Relaxed point defects in CdTe (F-43m)

Each is one defect in a periodic cell, named by the atoms that it adds and removes. Nearby atoms may have rearranged, and its site needn't be the most stable one. Unless it was free, the lattice is the bulk crystal's, which may come from another functional.

One Te vacancy (Cd27Te26, charge +2), relaxed in r2SCAN+rVV10:
53
Lattice="9.7801 0 -9.7801 0 9.7801 -9.7801 9.7801 9.7801 0" pbc="T T T"
Cd 16.309 16.301 -19.547
Te 14.694 14.682 -17.86
Te 17.925 17.909 -17.871
Te 11.347 8.125 -14.663
Te 8.142 11.346 -14.669
Te 11.485 14.683 -14.651
Te 17.925 14.684 -14.669
Te 14.682 17.929 -14.667
Te 14.693 11.478 -14.65
Cd 6.522 6.537 -13.042
Cd 13.027 6.52 -13.047
Cd 9.8 9.805 -12.981
Cd 6.521 13.018 -13.048
Cd 13.026 13.03 -12.965
Cd 9.795 16.305 -13.041
Te 11.338 4.898 -11.439
Te 8.141 8.149 -11.422
Te 14.677 8.123 -11.422
Te 4.898 11.347 -11.429
Te 11.414 11.398 -11.38
Te 17.905 11.478 -11.442
Te 8.139 14.665 -11.43
Te 14.677 14.684 -11.42
Te 11.474 17.912 -11.428
Cd 9.792 6.597 -9.776
Cd 6.582 9.808 -9.766
Cd 13.055 9.759 -9.796
Cd 16.225 13.029 -9.77
Cd 9.761 13.053 -9.805
Cd 13.014 16.236 -9.761
Te 8.126 4.902 -8.23
Te 4.897 8.128 -8.222
Te 11.408 8.166 -8.155
Te 8.182 11.401 -8.153
Te 14.636 11.4 -8.16
Te 11.411 14.616 -8.159
Cd 3.28 3.274 -6.506
Cd 6.513 6.522 -6.546
Cd 13.032 6.598 -6.533
Cd 9.764 9.761 -6.512
Cd 16.24 9.807 -6.545
Cd 6.597 13.029 -6.536
Cd 9.811 16.233 -6.549
Cd 9.401 3.663 -6.145
Cd 3.648 9.405 -6.135
Te 4.898 4.887 -4.887
Te 8.139 8.123 -4.893
Te 11.404 11.399 -4.934
Cd 6.52 9.782 -3.265
Cd 13.022 9.807 -3.332
Cd 9.797 13.029 -3.342
Cd 3.646 3.662 -0.387
Cd 9.392 9.408 -0.394

One Te vacancy (Cd27Te26, charge -2), relaxed in r2SCAN+rVV10:
53
Lattice="9.7801 0 -9.7801 0 9.7801 -9.7801 9.7801 9.7801 0" pbc="T T T"
Cd 12.265 12.312 -19.443
Cd 16.265 16.271 -19.441
Te 14.421 14.431 -18.165
Te 18.074 18.098 -18.157
Cd 9.733 6.675 -16.376
Cd 10.458 12.454 -16.353
Cd 16.164 13.114 -16.381
Cd 13.088 16.169 -16.375
Cd 16.406 19.527 -16.379
Cd 12.46 10.53 -16.267
Te 17.899 14.714 -14.792
Te 14.707 17.884 -14.778
Te 11.429 8.201 -14.707
Te 8.193 11.415 -14.709
Te 11.414 14.639 -14.661
Te 14.681 11.417 -14.646
Cd 9.731 3.349 -13.079
Cd 6.534 6.533 -13.052
Cd 12.998 6.523 -13.057
Cd 13.113 19.51 -13.068
Cd 9.734 9.731 -13.026
Cd 6.502 13 -13.034
Cd 13.122 13.115 -12.997
Cd 9.792 16.296 -13.03
Te 17.907 11.418 -11.48
Te 11.441 4.825 -11.388
Te 14.669 8.104 -11.399
Te 4.829 11.414 -11.357
Te 11.41 11.411 -11.431
Te 8.117 14.663 -11.396
Te 11.422 17.93 -11.424
Te 8.134 8.103 -11.324
Te 14.728 14.717 -11.304
Cd 13.042 9.788 -9.784
Cd 9.793 13.057 -9.77
Cd 6.665 3.318 -9.714
Cd 9.764 6.396 -9.725
Cd 3.335 6.668 -9.707
Cd 6.43 9.745 -9.723
Te 11.417 8.116 -8.151
Te 14.697 11.416 -8.164
Te 11.415 14.719 -8.159
Te 8.127 11.417 -8.149
Te 8.389 4.672 -7.937
Te 4.748 8.336 -7.94
Cd 6.538 6.506 -6.642
Cd 9.79 9.798 -6.526
Cd 13.033 13.057 -6.538
Te 4.907 4.892 -4.909
Te 8.149 8.109 -4.921
Te 11.421 11.41 -4.876
Cd 6.512 9.75 -3.275
Cd 0.517 0.607 -0.096

One Te vacancy (Cd27Te26, charge -1, atomic moments summing to 0.5 μB), relaxed in r2SCAN+rVV10:
53
Lattice="9.7801 0 -9.7801 0 9.7801 -9.7801 9.7801 9.7801 0" pbc="T T T"
Cd 16.278 16.289 -19.486
Cd 12.375 12.379 -19.362
Te 14.446 14.457 -18.163
Te 18.085 18.097 -18.135
Cd 9.743 6.646 -16.37
Cd 6.626 9.762 -16.367
Cd 12.508 10.399 -16.365
Cd 10.35 12.525 -16.432
Cd 16.174 13.114 -16.384
Cd 13.087 16.179 -16.375
Te 17.894 14.71 -14.779
Te 14.71 17.885 -14.78
Te 11.41 8.217 -14.702
Te 8.217 11.418 -14.704
Te 14.631 11.422 -14.688
Te 11.411 14.611 -14.69
Cd 6.537 6.544 -13.05
Cd 19.521 13.123 -13.093
Cd 13.112 19.525 -13.102
Cd 13.017 6.525 -13.048
Cd 9.733 9.743 -12.985
Cd 6.504 13.026 -13.026
Cd 13.111 13.114 -12.992
Te 11.446 4.787 -11.365
Te 14.668 8.129 -11.406
Te 4.803 11.412 -11.353
Te 11.42 11.414 -11.419
Te 17.946 11.422 -11.448
Te 8.138 14.664 -11.396
Te 11.444 17.948 -11.421
Te 8.13 8.103 -11.312
Te 14.733 14.712 -11.319
Cd 10.23 0.482 -9.803
Cd 13.039 9.79 -9.768
Cd 9.796 13.044 -9.763
Cd 6.649 3.313 -9.716
Cd 9.774 6.399 -9.727
Cd 3.334 6.636 -9.708
Cd 6.428 9.752 -9.718
Te 11.417 8.111 -8.151
Te 14.706 11.412 -8.162
Te 11.415 14.711 -8.158
Te 8.12 11.417 -8.149
Te 4.732 8.331 -7.952
Te 8.361 4.695 -7.947
Cd 6.525 6.524 -6.596
Cd 9.792 9.798 -6.544
Cd 13.034 13.043 -6.546
Te 4.896 4.886 -4.907
Te 8.151 8.134 -4.915
Te 11.413 11.408 -4.891
Cd 9.784 6.524 -3.261
Cd 6.505 9.779 -3.282

One Te vacancy (Cd27Te26, charge -3, atomic moments summing to 0.5 μB), relaxed in r2SCAN+rVV10:
53
Lattice="9.7801 0 -9.7801 0 9.7801 -9.7801 9.7801 9.7801 0" pbc="T T T"
Cd 16.245 16.28 -19.416
Te 14.422 14.488 -18.138
Te 18.062 18.041 -18.075
Cd 12.385 10.242 -16.565
Cd 10.77 12.552 -16.541
Cd 16.09 13.076 -16.354
Cd 6.674 9.807 -16.322
Cd 13.102 16.223 -16.345
Cd 19.496 16.37 -16.31
Te 14.544 11.31 -14.755
Te 8.302 11.52 -14.776
Te 11.408 8.136 -14.674
Te 17.867 14.628 -14.742
Te 11.406 14.683 -14.664
Te 14.721 17.943 -14.743
Cd 6.529 6.529 -13.051
Cd 9.731 9.769 -13.081
Cd 16.291 9.93 -13.057
Cd 13.105 13.072 -13.078
Cd 9.731 3.295 -13.008
Cd 13.043 6.531 -13.034
Cd 3.334 9.776 -13.013
Cd 6.518 12.949 -13.036
Te 11.432 4.866 -11.396
Te 8.113 8.161 -11.359
Te 14.713 8.151 -11.413
Te 18.034 11.312 -11.364
Te 11.409 11.414 -11.433
Te 14.743 14.636 -11.355
Te 8.102 14.675 -11.399
Te 11.435 17.897 -11.442
Te 4.741 11.518 -11.303
Cd 9.745 6.449 -9.758
Cd 3.341 6.592 -9.773
Cd 6.384 9.804 -9.774
Cd 13.066 9.799 -9.791
Cd 9.771 13.057 -9.782
Cd 6.732 3.295 -9.744
Cd 0.606 10.158 -9.573
Cd 11.961 2.677 -9.48
Te 11.417 8.145 -8.157
Te 14.727 11.427 -8.161
Te 11.413 14.697 -8.158
Te 8.102 11.423 -8.149
Te 8.384 4.734 -7.966
Te 4.756 8.282 -8.018
Cd 6.562 6.518 -6.661
Cd 3.28 3.283 -6.527
Cd 9.774 9.799 -6.521
Te 4.937 4.898 -4.903
Te 8.112 8.159 -4.902
Te 11.423 11.416 -4.879
Cd 9.762 6.537 -3.262

One interstitial Te atom (Cd27Te28, charge -2), relaxed in r2SCAN+rVV10:
55
Lattice="9.7801 0 -9.7801 0 9.7801 -9.7801 9.7801 9.7801 0" pbc="T T T"
Te 14.703 14.719 -18.254
Te 11.402 11.427 -17.889
Te 17.938 17.942 -17.936
Cd 13.013 9.742 -16.284
Cd 16.306 13.128 -16.3
Cd 13.111 16.327 -16.243
Te 14.66 14.654 -14.681
Te 18.241 14.714 -14.693
Te 14.651 18.291 -14.657
Te 11.398 8.159 -14.632
Te 14.68 11.128 -14.65
Te 8.152 11.402 -14.634
Te 11.1 14.725 -14.625
Cd 16.22 16.311 -13.106
Cd 9.806 3.265 -13
Cd 13.024 6.524 -13.019
Cd 9.757 9.769 -12.994
Cd 6.497 13.025 -13.018
Cd 13.045 13.12 -13.033
Te 11.382 4.908 -11.379
Te 8.096 8.115 -11.424
Te 14.632 8.159 -11.396
Te 4.883 11.41 -11.361
Te 11.414 11.405 -11.422
Te 17.906 11.423 -11.394
Te 8.151 14.614 -11.392
Te 11.374 17.945 -11.38
Te 14.632 14.71 -11.094
Cd 9.775 0.055 -9.759
Cd 13.001 3.266 -9.794
Cd 9.756 6.561 -9.762
Cd 6.522 9.773 -9.762
Cd 12.994 9.777 -9.764
Cd 9.776 12.992 -9.772
Cd 6.513 3.261 -9.708
Cd 3.194 6.572 -9.676
Te 14.634 11.401 -8.156
Te 11.394 14.62 -8.156
Te 8.144 4.901 -8.137
Te 11.414 8.123 -8.111
Te 4.885 8.159 -8.128
Te 8.128 11.402 -8.129
Cd 6.561 0.095 -6.56
Cd 0.102 6.571 -6.573
Cd 9.72 3.268 -6.495
Cd 6.512 6.532 -6.51
Cd 9.768 9.778 -6.518
Cd 13.025 13.03 -6.501
Te 4.876 4.877 -4.876
Te 8.132 8.159 -4.891
Te 11.367 11.415 -4.887
Cd 3.193 0.103 -3.193
Cd 9.667 6.568 -3.19
Cd 6.528 9.728 -3.213
Cd 6.583 6.579 -0.104

One interstitial Te atom (Cd27Te28, charge -1, atomic moments summing to 0.7 μB), relaxed in r2SCAN+rVV10:
55
Lattice="9.7801 0 -9.7801 0 9.7801 -9.7801 9.7801 9.7801 0" pbc="T T T"
Te 14.746 14.704 -18.141
Te 11.418 11.422 -17.883
Te 17.941 17.972 -17.929
Te 14.674 11.105 -14.652
Te 14.64 14.691 -14.689
Te 18.117 14.691 -14.731
Te 14.657 18.361 -14.66
Te 11.375 8.125 -14.635
Te 8.171 11.444 -14.629
Te 11.202 14.702 -14.58
Cd 16.204 16.412 -13.12
Cd 9.762 3.287 -13.013
Cd 13.02 6.523 -13.011
Cd 9.743 9.765 -13.019
Cd 13.038 12.965 -13.024
Te 11.387 4.889 -11.384
Te 8.109 8.113 -11.417
Te 14.637 8.13 -11.371
Te 11.38 11.362 -11.389
Te 17.895 11.42 -11.409
Te 8.148 14.633 -11.396
Te 11.383 17.973 -11.379
Te 4.888 11.442 -11.348
Te 14.593 14.69 -11.204
Cd 9.775 0.075 -9.761
Cd 6.505 3.283 -9.755
Cd 13.019 3.287 -9.753
Cd 9.754 6.531 -9.766
Cd 6.506 9.766 -9.781
Cd 9.775 13.029 -9.769
Cd 3.182 6.559 -9.714
Cd 13.02 9.775 -9.747
Te 4.89 8.125 -8.151
Te 8.156 11.361 -8.16
Te 14.631 11.442 -8.17
Te 8.143 4.881 -8.136
Te 11.398 8.126 -8.13
Te 11.398 14.637 -8.147
Cd 6.582 0.161 -6.576
Cd 0.056 6.556 -6.579
Cd 3.25 3.268 -6.492
Cd 9.769 3.286 -6.491
Cd 6.515 6.52 -6.51
Cd 13.113 6.663 -6.455
Cd 3.217 9.687 -6.526
Cd 9.781 9.773 -6.499
Cd 6.518 12.973 -6.517
Te 4.874 4.891 -4.871
Te 8.156 8.125 -4.89
Te 11.352 11.446 -4.89
Cd 3.178 0.16 -3.177
Cd 6.494 3.264 -3.241
Cd 9.712 6.563 -3.169
Cd 6.548 9.679 -3.202
Cd 6.601 6.573 -0.06

Cd in place of one Te atom (Cd28Te26, charge +4), relaxed in r2SCAN+rVV10:
54
Lattice="9.7801 0 -9.7801 0 9.7801 -9.7801 9.7801 9.7801 0" pbc="T T T"
Te 17.894 17.888 -17.956
Te 14.713 14.693 -17.878
Cd 9.499 9.528 -16.013
Te 14.722 11.521 -14.683
Te 11.521 14.687 -14.674
Te 17.938 14.683 -14.68
Te 14.679 17.923 -14.669
Te 11.442 8.107 -14.633
Te 8.085 11.445 -14.601
Cd 6.557 6.556 -13.076
Cd 13.084 13.071 -12.998
Cd 9.822 9.853 -12.793
Te 11.355 4.907 -11.454
Te 17.944 11.519 -11.467
Te 14.72 14.713 -11.46
Te 8.148 8.14 -11.421
Te 14.714 8.264 -11.449
Te 4.905 11.345 -11.432
Te 11.486 11.477 -11.372
Te 8.24 14.714 -11.442
Te 11.517 17.919 -11.449
Cd 9.823 6.604 -9.78
Cd 6.608 9.825 -9.774
Cd 13.031 9.787 -9.761
Cd 9.77 13.041 -9.78
Cd 16.259 13.065 -9.828
Cd 13.063 16.246 -9.81
Te 8.145 4.906 -8.267
Te 4.917 8.136 -8.264
Te 11.422 8.174 -8.165
Te 8.208 11.395 -8.165
Te 14.636 11.482 -8.222
Te 11.477 14.617 -8.219
Cd 6.577 6.575 -6.613
Cd 13.041 6.607 -6.562
Cd 16.058 9.86 -6.552
Cd 6.636 13.038 -6.58
Cd 9.852 16.082 -6.58
Cd 3.267 3.268 -6.507
Cd 9.783 9.76 -6.528
Cd 9.414 3.753 -6.16
Cd 3.766 9.427 -6.164
Te 4.919 4.936 -4.975
Te 11.419 11.398 -4.961
Te 8.16 8.137 -4.914
Cd 13.028 9.831 -3.355
Cd 9.843 13.037 -3.379
Cd 9.865 6.58 -3.328
Cd 6.6 9.859 -3.34
Cd 6.35 3.475 -3.085
Cd 3.441 6.412 -3.111
Cd 9.423 9.426 -0.501
Cd 3.61 3.621 -0.348
Cd 6.389 6.417 -0.174

Cd in place of one Te atom (Cd28Te26, charge -2), relaxed in r2SCAN+rVV10:
54
Lattice="9.7801 0 -9.7801 0 9.7801 -9.7801 9.7801 9.7801 0" pbc="T T T"
Te 17.932 17.889 -18.021
Cd 11.381 10.97 -17.882
Te 14.63 14.65 -17.927
Cd 9.782 6.568 -16.333
Cd 6.703 9.825 -16.304
Cd 16.26 13.023 -16.299
Cd 12.98 9.807 -16.197
Cd 13.141 16.373 -16.234
Te 8.394 11.581 -14.895
Te 17.911 14.677 -14.718
Te 14.748 18.055 -14.652
Te 11.43 8.01 -14.572
Te 14.706 11.382 -14.627
Te 11.496 14.727 -14.606
Cd 9.767 9.822 -13.176
Cd 6.525 6.533 -13.052
Cd 19.505 13.026 -13.075
Cd 6.538 12.773 -13.046
Cd 13.09 13.02 -13.025
Cd 9.735 16.248 -13.035
Cd 3.315 9.83 -12.918
Te 11.319 4.924 -11.463
Te 8.084 8.277 -11.461
Te 17.88 11.398 -11.472
Te 8.097 14.571 -11.451
Te 11.416 17.836 -11.491
Te 14.689 8.114 -11.396
Te 11.406 11.375 -11.427
Te 14.68 14.685 -11.395
Te 4.68 11.591 -11.21
Cd 9.687 6.609 -9.862
Cd 6.549 3.261 -9.801
Cd 3.273 6.572 -9.753
Cd 6.36 9.832 -9.802
Cd 13.056 9.782 -9.774
Cd 9.774 13.029 -9.787
Cd 6.515 16.23 -9.767
Cd 12.269 3.619 -9.162
Te 8.158 4.907 -8.178
Te 11.414 8.118 -8.154
Te 8.124 11.378 -8.165
Te 11.416 14.642 -8.155
Te 4.915 8.11 -8.077
Te 14.709 11.388 -8.142
Cd 10.421 3.595 -7.035
Cd 3.274 3.252 -6.512
Cd 6.53 6.468 -6.506
Cd 9.783 9.779 -6.524
Te 8.148 8.12 -4.892
Te 11.423 11.379 -4.876
Te 4.953 4.788 -4.848
Cd 6.517 9.775 -3.263
Cd 3.329 6.44 -3.222
Cd 0.072 0.08 -0.11

Cd in place of one Te atom (Cd28Te26, charge -4), relaxed in r2SCAN+rVV10:
54
Lattice="9.7801 0 -9.7801 0 9.7801 -9.7801 9.7801 9.7801 0" pbc="T T T"
Cd 16.366 16.44 -19.363
Cd 10.575 10.785 -18.795
Te 14.591 14.616 -18.172
Te 18.107 18.121 -17.985
Cd 12.332 12.219 -16.905
Cd 9.585 12.404 -16.679
Cd 16.069 13.009 -16.373
Cd 12.95 16.077 -16.384
Cd 19.432 16.325 -16.292
Cd 16.279 19.426 -16.319
Te 14.456 11.208 -14.9
Te 11.167 14.568 -14.787
Te 11.396 8.056 -14.651
Te 17.858 14.522 -14.734
Te 14.561 17.776 -14.749
Te 7.96 11.316 -14.553
Cd 12.988 13.014 -13.28
Cd 9.757 9.721 -13.09
Cd 16.256 16.209 -13.097
Cd 13.119 6.63 -12.965
Cd 16.362 10.282 -13.003
Cd 10.025 16.432 -13.011
Cd 13.018 19.451 -13.024
Cd 9.72 3.236 -12.939
Te 11.451 4.922 -11.469
Te 4.909 11.373 -11.495
Te 11.382 11.398 -11.46
Te 14.633 14.512 -11.487
Te 8.12 8.055 -11.446
Te 14.813 8.256 -11.424
Te 8.19 14.818 -11.393
Te 11.356 18.106 -11.222
Te 18.228 11.282 -11.125
Cd 13.074 16.319 -9.922
Cd 6.636 3.226 -9.829
Cd 9.769 6.441 -9.788
Cd 6.482 9.745 -9.828
Cd 13.057 9.774 -9.831
Cd 9.758 13.081 -9.821
Te 4.971 8.028 -8.189
Te 11.39 8.139 -8.176
Te 8.118 11.403 -8.19
Te 11.409 14.7 -8.166
Te 8.141 4.878 -8.097
Te 14.672 11.408 -8.147
Cd 2.566 9.438 -7.294
Cd 3.265 3.304 -6.508
Cd 6.645 6.598 -6.454
Cd 9.74 9.778 -6.51
Te 4.913 4.939 -4.879
Te 11.415 11.409 -4.883
Te 8.158 8.248 -4.756
Cd 6.54 3.374 -3.164
Cd 2.838 2.822 -0.061

Cd in place of one Te atom (Cd28Te26, charge -1, atomic moments summing to 0.4 μB), relaxed in r2SCAN+rVV10:
54
Lattice="9.7801 0 -9.7801 0 9.7801 -9.7801 9.7801 9.7801 0" pbc="T T T"
Cd 11.334 11.01 -17.877
Te 14.661 14.687 -17.875
Te 17.851 17.792 -17.931
Cd 6.663 9.872 -16.313
Cd 16.259 12.996 -16.269
Cd 13.161 16.437 -16.219
Te 8.407 11.604 -14.927
Te 14.613 11.305 -14.727
Te 11.401 8.014 -14.603
Te 17.909 14.609 -14.642
Te 11.499 14.759 -14.635
Te 14.761 18.097 -14.624
Cd 9.799 9.878 -13.179
Cd 6.542 6.561 -13.056
Cd 6.548 12.847 -13.069
Cd 13.084 13.012 -13.086
Cd 16.297 9.826 -13.049
Cd 19.53 12.99 -12.982
Cd 3.343 9.913 -12.919
Te 8.112 8.314 -11.497
Te 8.128 14.597 -11.46
Te 14.719 14.633 -11.454
Te 11.471 17.85 -11.502
Te 11.356 4.899 -11.389
Te 14.672 8.137 -11.428
Te 17.97 11.296 -11.36
Te 11.425 11.408 -11.433
Te 4.709 11.661 -11.221
Cd 9.698 6.651 -9.885
Cd 6.413 9.912 -9.859
Cd 13.042 9.777 -9.78
Cd 9.781 13.04 -9.783
Cd 16.345 13.005 -9.816
Cd 13.083 16.276 -9.818
Cd 9.82 19.338 -9.762
Cd 12.25 3.741 -8.969
Te 8.12 4.958 -8.228
Te 4.979 8.077 -8.208
Te 11.413 8.13 -8.151
Te 8.139 11.401 -8.153
Te 14.689 11.403 -8.159
Te 11.424 14.661 -8.167
Cd 10.217 3.579 -6.93
Cd 3.234 9.567 -6.56
Cd 6.531 6.494 -6.489
Cd 9.791 9.789 -6.52
Cd 13.038 13.037 -6.522
Cd 9.755 16.252 -6.504
Te 4.932 4.814 -4.872
Te 8.145 8.147 -4.889
Te 11.414 11.401 -4.868
Cd 9.749 6.499 -3.268
Cd 3.304 6.436 -3.22
Cd 6.475 6.444 -0.059

Cd in place of one Te atom (Cd28Te26, charge -3, atomic moments summing to 0.5 μB), relaxed in r2SCAN+rVV10:
54
Lattice="9.7801 0 -9.7801 0 9.7801 -9.7801 9.7801 9.7801 0" pbc="T T T"
Cd 16.37 16.402 -19.401
Cd 10.581 10.664 -18.803
Te 14.595 14.592 -18.126
Te 18.096 18.089 -17.995
Cd 12.489 12.147 -16.84
Cd 12.989 16.121 -16.359
Cd 16.103 12.983 -16.33
Cd 19.428 16.31 -16.29
Cd 16.31 19.461 -16.333
Te 14.538 11.177 -14.808
Te 11.221 14.579 -14.765
Te 8.118 11.42 -14.739
Te 17.85 14.539 -14.715
Te 14.593 17.838 -14.74
Te 11.38 8.021 -14.617
Cd 13.009 12.977 -13.241
Cd 9.748 9.771 -13.126
Cd 16.25 16.232 -13.09
Cd 13.139 6.577 -12.976
Cd 19.47 12.974 -12.971
Cd 6.575 13.052 -12.993
Cd 9.968 16.394 -12.981
Cd 13.011 19.47 -13.017
Cd 16.4 10.158 -12.946
Te 11.367 4.942 -11.495
Te 8.075 8.146 -11.479
Te 11.381 11.389 -11.454
Te 14.619 14.541 -11.495
Te 14.785 8.211 -11.404
Te 4.83 11.429 -11.439
Te 8.171 14.753 -11.402
Te 11.35 18.087 -11.239
Te 18.222 11.265 -11.12
Cd 16.362 12.971 -9.88
Cd 13.058 16.315 -9.904
Cd 12.534 2.99 -9.792
Cd 9.729 6.535 -9.833
Cd 6.435 9.777 -9.805
Cd 13.042 9.76 -9.819
Cd 9.761 13.061 -9.8
Te 8.064 4.935 -8.202
Te 4.942 8.032 -8.169
Te 11.388 8.122 -8.169
Te 8.112 11.391 -8.173
Te 14.665 11.399 -8.16
Te 11.399 14.698 -8.162
Cd 2.546 9.383 -7.217
Cd 9.757 2.973 -7.039
Cd 3.255 3.291 -6.528
Cd 9.744 9.763 -6.508
Cd 6.594 6.582 -6.425
Te 4.917 4.88 -4.871
Te 11.408 11.403 -4.89
Te 8.164 8.205 -4.767

One interstitial Cd atom (Cd65Te64, charge +2), relaxed in r2SCAN+rVV10:
129
Lattice="-13.0402 0 13.0402 0 13.0402 13.0402 -13.0402 13.0402 0" pbc="T T T"
Cd -3.257 3.266 0.007
Cd -0.138 0.152 0.139
Cd -6.383 6.394 0.13
Cd -9.781 9.796 0.158
Cd -3.254 0.016 3.255
Cd -6.506 3.265 3.256
Cd -0.007 3.266 3.259
Cd -9.775 6.528 3.291
Cd -3.257 6.515 3.259
Cd -13.036 9.788 3.293
Cd -6.522 9.783 3.294
Cd -9.78 13.044 3.298
Te -4.889 4.893 4.891
Te -8.149 8.152 4.9
Te -11.408 11.411 4.9
Te -14.665 14.67 4.89
Cd -6.369 0.148 6.37
Cd -0.128 6.394 6.385
Cd -9.777 3.299 6.52
Cd -3.256 3.266 6.508
Cd -13.032 6.532 6.523
Cd -6.521 6.524 6.522
Cd -16.266 9.787 6.524
Cd -9.778 9.785 6.53
Cd -3.294 9.783 6.523
Cd -13.037 13.045 6.521
Cd -6.525 13.04 6.525
Cd -9.779 16.276 6.527
Te -11.406 8.152 8.148
Te -8.149 11.412 8.149
Te -8.149 4.9 8.151
Te -4.899 8.152 8.15
Te -14.658 11.412 8.151
Te -17.914 14.684 8.181
Te -11.408 14.664 8.151
Te -14.678 17.921 8.179
Cd -9.782 0.171 9.781
Cd -13.037 3.304 9.778
Cd -6.52 3.298 9.778
Cd -16.269 6.535 9.777
Cd -9.778 6.536 9.778
Cd -3.291 6.529 9.776
Cd -19.408 9.802 9.781
Cd -13.026 9.786 9.777
Cd -6.531 9.786 9.779
Cd -0.157 9.8 9.784
Cd -16.263 13.044 9.778
Cd -9.778 13.035 9.778
Cd -3.299 13.044 9.78
Cd -13.034 16.276 9.778
Cd -6.526 16.277 9.78
Cd -9.782 19.426 9.782
Te -11.408 4.903 11.408
Te -14.659 8.155 11.408
Te -8.148 8.152 11.407
Te -17.905 11.447 11.44
Te -11.408 11.414 11.407
Te -4.9 11.411 11.409
Te -21.162 14.702 11.438
Te -14.669 14.675 11.417
Te -8.15 14.664 11.408
Te -17.927 17.933 11.416
Te -11.434 17.915 11.436
Te -14.694 21.172 11.433
Cd -9.779 3.305 13.038
Cd -13.037 6.529 13.037
Cd -6.524 6.533 13.032
Cd -16.265 9.787 13.034
Cd -9.778 9.786 13.025
Cd -3.294 9.789 13.037
Cd -13.032 13.042 13.032
Cd -6.522 13.045 13.037
Cd -16.297 16.31 13.038
Cd -9.778 16.276 13.033
Cd -19.541 13.073 13.064
Cd -13.059 19.556 13.058
Te -14.665 4.893 14.667
Te -17.915 8.184 14.682
Te -11.408 8.155 14.659
Te -21.16 11.442 14.699
Te -14.67 11.423 14.67
Te -8.15 11.411 14.658
Te -24.412 14.685 14.683
Te -17.919 14.689 14.682
Te -11.416 14.675 14.669
Te -4.888 14.67 14.665
Te -21.181 17.937 14.672
Te -14.677 17.931 14.678
Te -8.177 17.92 14.679
Te -17.931 21.188 14.67
Te -11.43 21.17 14.695
Te -14.677 24.421 14.679
Cd -9.778 6.536 16.269
Cd -13.035 9.787 16.265
Cd -6.525 9.787 16.266
Cd -16.301 13.047 16.3
Cd -9.778 13.044 16.263
Cd -19.561 16.311 16.302
Cd -13.038 16.31 16.296
Cd -16.301 19.571 16.299
Te -14.68 8.185 17.918
Te -17.929 11.42 17.93
Te -11.44 11.447 17.905
Te -21.181 14.676 17.932
Te -14.682 14.689 17.919
Te -8.18 14.684 17.915
Te -24.416 17.921 17.918
Te -17.924 17.933 17.924
Te -11.415 17.933 17.928
Te -21.171 21.178 17.913
Te -14.669 21.187 17.93
Te -17.912 24.419 17.912
Cd -9.783 9.803 19.411
Cd -13.065 13.073 19.54
Cd -19.544 19.556 19.542
Cd -16.303 16.311 19.56
Te -14.698 11.443 21.162
Te -17.931 14.676 21.182
Te -11.437 14.702 21.162
Te -21.167 17.918 21.168
Te -14.671 17.937 21.181
Te -24.483 21.175 21.162
Te -17.911 21.176 21.169
Te -21.165 24.491 21.167
Cd -22.814 22.82 22.817
Te -14.681 14.685 24.413
Te -17.915 17.921 24.417
Te -21.158 21.172 24.484
Te -24.471 24.482 24.474
